Relaxed point defects in MgZr3N4 (Pm-3m)

Each is one defect in a periodic cell, named by the atoms that it adds and removes. Nearby atoms may have rearranged, and its site needn't be the most stable one. Unless it was free, the lattice is the bulk crystal's, which may come from another functional.

One N vacancy (Mg9N35Zr27), relaxed in r2SCAN:
71
Lattice="0 9.0761 4.538 9.0761 -4.538 0 4.538 0 -9.0761" pbc="T T T"
N 9.073 -2.265 -9.072
Zr 9.088 -2.253 -6.814
N 11.343 -2.28 -6.792
N 4.533 0.003 -6.816
Zr 6.796 -0.05 -6.815
N 9.073 0.001 -6.808
Zr 11.345 0 -6.807
Zr 4.488 2.277 -6.818
Zr 9.126 2.261 -6.796
Zr 6.793 -2.255 -4.534
N 9.072 -2.265 -4.539
Zr 11.361 -2.262 -4.527
N 2.273 0.001 -4.543
Mg 4.538 0.009 -4.547
N 6.799 -0.005 -4.541
Mg 9.067 0 -4.547
N 11.349 -0.004 -4.541
N 4.539 2.27 -4.541
Zr 6.799 2.258 -4.488
N 9.074 2.261 -4.533
Zr 11.339 2.259 -4.533
Mg 4.547 4.529 -4.547
N 6.806 4.535 -4.539
Mg 9.068 4.529 -4.538
N 11.345 4.538 -4.538
N 4.541 6.804 -4.542
Zr 6.807 6.807 -4.538
N 6.817 -2.279 -2.279
Zr 9.072 -2.255 -2.255
Zr 2.276 -0.011 -2.253
N 4.534 0.003 -2.265
Zr 6.797 -0.005 -2.275
N 9.076 0 -2.269
N 2.259 2.254 -2.271
Zr 4.538 2.269 -2.269
N 6.818 2.284 -2.267
Zr 9.08 2.255 -2.283
N 11.335 2.279 -2.259
Zr 2.279 4.543 -2.263
N 4.542 4.535 -2.273
Zr 6.8 4.549 -2.285
N 9.075 4.534 -2.273
Zr 11.359 4.534 -2.283
Zr 4.533 6.813 -2.279
N 6.822 6.805 -2.259
Zr 6.813 -2.259 -0.005
N 9.079 -2.261 -0.005
Mg 0.009 0.009 0
N 2.27 0.003 0.001
Mg 4.529 0.009 0.009
N 6.804 0.004 0.003
Mg 9.085 0 0.009
Zr 2.277 2.28 -0.05
N 4.538 2.268 0.003
Zr 6.791 2.262 -0.011
N 9.081 2.265 0.001
N 2.278 4.543 0.003
Mg 4.538 4.53 0.009
N 6.803 4.537 0.005
Mg 9.076 4.538 0
Zr 2.283 6.793 -0.004
N 4.538 6.807 0
N 6.809 2.28 2.254
Zr 9.065 2.253 2.276
N 0.003 4.538 2.27
N 4.543 4.536 2.278
Zr 6.793 4.542 2.283
N 9.077 4.543 2.273
Zr 2.28 4.588 2.277
N 2.254 6.809 2.259
Zr 4.543 6.801 2.279
